Computed properties of Rb2InBi (Cmcm)

Rb2InBi was modelled from Rb2AuBi (Cmcm; itself a constructed crystal) by replacing Au by In.

r2SCAN: meta-GGA DFT, gave the structure
HSE06: hybrid DFT, relaxed for itself
PBEsol: plane-wave DFT, relaxed for itself
MACE-MPA-0: machine-learned potential, relaxed for itself

Computing times, on virtual CPUs of a shared AMD EPYC server
Method | k-points | One run
r2SCAN | 6×6×6 | 2 min on 1 CPU
PBEsol | 6×6×6 | 77 s on 1 CPU
r2SCAN+SOC | 6×6×6 | 74 s on 4 CPUs
HSE06 | 6×6×6 | 66 s on 12 CPUs
MACE-MPA-0 | n/a | under 1 s on 1 CPU
One run is the wall time to compute the 8-atom cell from scratch, at fixed geometry with those k-points, plus any analysis of its bands, orbitals and charges, which differs between methods.

The cell's proportions changed by 29% as it relaxed. A machine-learned potential finds that this structure, once disturbed, distorts and gains at least 63 meV per atom. HSE06 tends to make a metal's bands too wide and its moments too large, so a GGA is often nearer to measurement. The density of states is a broadened average over interpolated bands, and can be 20% or more from the value at the Fermi level itself.

data_Rb2InBi
_symmetry_space_group_name_H-M 'Cmcm'
_symmetry_Int_Tables_number 63
_cell_length_a 11.364
_cell_length_b 9.388
_cell_length_c 6.292
_cell_angle_alpha 90
_cell_angle_beta 90
_cell_angle_gamma 90
loop_
_atom_site_label
_atom_site_fract_x
_atom_site_fract_y
_atom_site_fract_z
Rb1 0.1766 0.348 0.25
In1 0 0 0
Bi1 0 0.702 0.25

Property | r2SCAN | HSE06 | PBEsol | MACE-MPA-0
Formation energy (eV/atom) | −0.291 | −0.193 | −0.186 | −0.187
Volume per atom (Å³) | 41.95 | 43.02 | 40.30 | 44.79
Bulk modulus (GPa) | n/a | n/a | 12 | n/a
Density of states at E_F (states/eV per atom) | 0.78 | 0.68 | 0.77 | n/a
Shear modulus (GPa) | n/a | n/a | 5 | n/a
Debye temperature from elasticity (K) | n/a | n/a | 96 | n/a
Highest phonon at Γ (cm⁻¹) | 113 | 111 | 118 | 73

It has no band gap in r2SCAN, and the states at the Fermi level are mainly Bi p and In p. It has none in HSE06 either.

At 0 K, r2SCAN finds it unstable, with imaginary vibration at the zone centre (down to 57i cm⁻¹).